Relaxed structures: Fd-3m HfMo2(111) on Fd-3m HfW2(111)

1 cell of HfMo2(111) on 1 of HfW2(111), with [01-1] along [10-1]; the film is strained by +0.3% and +0.3% in the plane and −0.3% along its normal. The learned potential PET-MAD placed the film on the substrate, for up to three pairs of terminations. DFT then relaxed up to 6 Å on each side of the interface, with the rest of the substrate held and the rest of the film rigid, and the same atoms of each slab alone.

The interface (12 Hf, 12 Mo and 12 W atoms), relaxed in r2SCAN+rVV10:
36
Lattice="5.3444 0 0 -2.6722 4.6284 0 0 0 38.4" pbc="T T F"
Hf 2.679 1.549 7.16
W 0.011 0.003 7.574
Hf 0.012 3.09 8.08
W 1.34 0.771 9.691
W 4.013 0.772 9.695
W 2.677 3.085 9.694
Hf 0.003 3.086 11.332
W 2.674 1.542 11.869
Hf 0 0 12.423
W -1.336 2.314 14.057
W 1.339 2.312 14.056
W 0 4.628 14.057
Hf 0 0 15.698
W 0.001 3.085 16.241
Hf 2.672 1.542 16.785
W -0.001 1.54 18.422
W -1.338 3.858 18.423
W 1.337 3.858 18.422
Hf 2.671 1.543 20.037
Mo 2.672 4.628 20.607
Hf -0.001 3.085 21.124
Mo 1.333 0.772 22.76
Mo 4.004 0.773 22.761
Mo 2.669 3.086 22.76
Hf -0.004 3.086 24.384
Mo 2.667 1.544 24.926
Hf 5.338 0.001 25.479
Mo 2.667 0.002 27.093
Mo 1.333 2.313 27.097
Mo 4.003 2.314 27.092
Hf 5.337 0 28.69
Mo -0.005 3.087 29.228
Hf 2.665 1.544 29.808
Mo 0.011 1.49 31.273
Mo -1.391 3.87 31.262
Mo 1.379 3.897 31.277

The strained slab of Fd-3m HfMo2(111) alone (6 Hf and 12 Mo atoms), relaxed in r2SCAN+rVV10:
18
Lattice="5.3444 0 0 -2.6722 4.6284 0 0 0 25.6" pbc="T T F"
Hf 2.67 1.54 7.264
Mo 5.332 0.002 7.726
Hf -0.009 3.086 8.261
Mo 1.331 0.773 9.809
Mo 3.996 0.773 9.807
Mo 2.663 3.082 9.809
Hf -0.01 3.086 11.428
Mo 2.664 1.542 11.951
Hf 5.335 0 12.509
Mo 2.664 0.001 14.124
Mo 1.329 2.311 14.127
Mo 3.999 2.312 14.123
Hf 2.661 4.627 15.72
Mo -0.008 3.085 16.258
Hf 2.662 1.543 16.838
Mo 0.007 1.488 18.303
Mo -1.394 3.869 18.292
Mo 1.375 3.896 18.307

The interface (12 Hf, 12 Mo and 12 W atoms), relaxed in r2SCAN+rVV10:
36
Lattice="5.3444 0 0 -2.6722 4.6284 0 0 0 38.4" pbc="T T F"
W 1.317 0.75 7.13
W 4.035 0.751 7.132
W 2.672 3.108 7.131
Hf 0.002 3.085 8.611
W 2.674 1.541 9.238
Hf -2.671 4.627 9.741
W -1.334 2.314 11.408
W 1.336 2.314 11.409
W 0 4.626 11.407
Hf 0 0 13.05
W 0 3.086 13.597
Hf 2.672 1.543 14.141
W -0.001 1.542 15.778
W -1.337 3.858 15.777
W 1.337 3.859 15.778
Hf 2.669 1.546 17.396
W -0.001 0.002 17.967
Hf -0.001 3.087 18.483
Mo 1.335 0.776 20.13
Mo 4.002 0.777 20.13
Mo 2.671 3.087 20.131
Hf -0.004 3.09 21.755
Mo 2.667 1.547 22.293
Hf 5.341 0.004 22.838
Mo 2.666 0.005 24.466
Mo 1.327 2.322 24.465
Mo 4.003 2.322 24.466
Hf 5.335 0.007 26.094
Mo -0.007 3.093 26.637
Hf 2.662 1.554 27.157
Mo -0.007 1.555 28.781
Mo -1.34 3.866 28.78
Mo 1.329 3.869 28.779
Hf 2.663 1.559 30.375
Mo -0.005 0.009 30.887
Hf -0.014 3.097 31.301

The strained slab of Fd-3m HfMo2(111) alone (6 Hf and 12 Mo atoms), relaxed in r2SCAN+rVV10:
18
Lattice="5.3444 0 0 -2.6722 4.6284 0 0 0 25.6" pbc="T T F"
Mo 4.114 0.711 7.118
Mo 1.263 0.812 7.271
Mo 2.601 3.134 7.274
Hf -0.01 3.097 8.71
Mo 2.67 1.548 9.299
Hf 5.34 0.005 9.84
Mo 2.664 0 11.457
Mo -1.339 2.325 11.458
Mo 1.325 2.323 11.46
Hf 5.334 0.007 13.099
Mo -0.009 3.093 13.642
Hf 2.661 1.554 14.161
Mo -0.008 1.555 15.785
Mo -1.342 3.866 15.785
Mo 1.327 3.869 15.783
Hf 2.661 1.559 17.379
Mo 5.338 0.009 17.892
Hf -0.016 3.097 18.305

The interface (12 Hf, 12 Mo and 12 W atoms), relaxed in r2SCAN+rVV10:
36
Lattice="5.3444 0 0 -2.6722 4.6284 0 0 0 38.4" pbc="T T F"
Hf 2.679 1.549 6.925
W 0.011 0.003 7.339
Hf 0.012 3.09 7.846
W 1.34 0.771 9.457
W 4.013 0.772 9.461
W 2.677 3.085 9.46
Hf 0.003 3.086 11.097
W 2.674 1.542 11.634
Hf 0 0 12.189
W 1.34 2.31 13.822
W 4.008 2.312 13.82
W 0.001 4.623 13.817
Hf 2.673 4.623 15.478
W 0 3.073 16.004
Hf 2.677 1.533 16.561
W 0.022 1.535 18.168
W -1.377 3.843 18.175
W 1.339 3.864 18.181
Mo 2.725 1.395 19.616
Mo -0.081 3.001 20.444
Mo 0.061 0.161 20.455
Hf 2.299 2.734 22.124
Mo -0.375 4.395 22.341
Hf -0.389 1.276 23.07
Mo 2.294 1.237 24.65
Mo -1.699 3.57 24.66
Mo 0.961 3.572 24.662
Hf -0.368 1.246 26.291
Mo 2.306 2.787 26.833
Hf -0.365 4.334 27.353
Mo 0.974 2.018 28.977
Mo 3.645 2.018 28.975
Mo 2.308 4.328 28.977
Hf -0.36 4.336 30.571
Mo -0.364 1.242 31.084
Hf 2.306 2.795 31.497
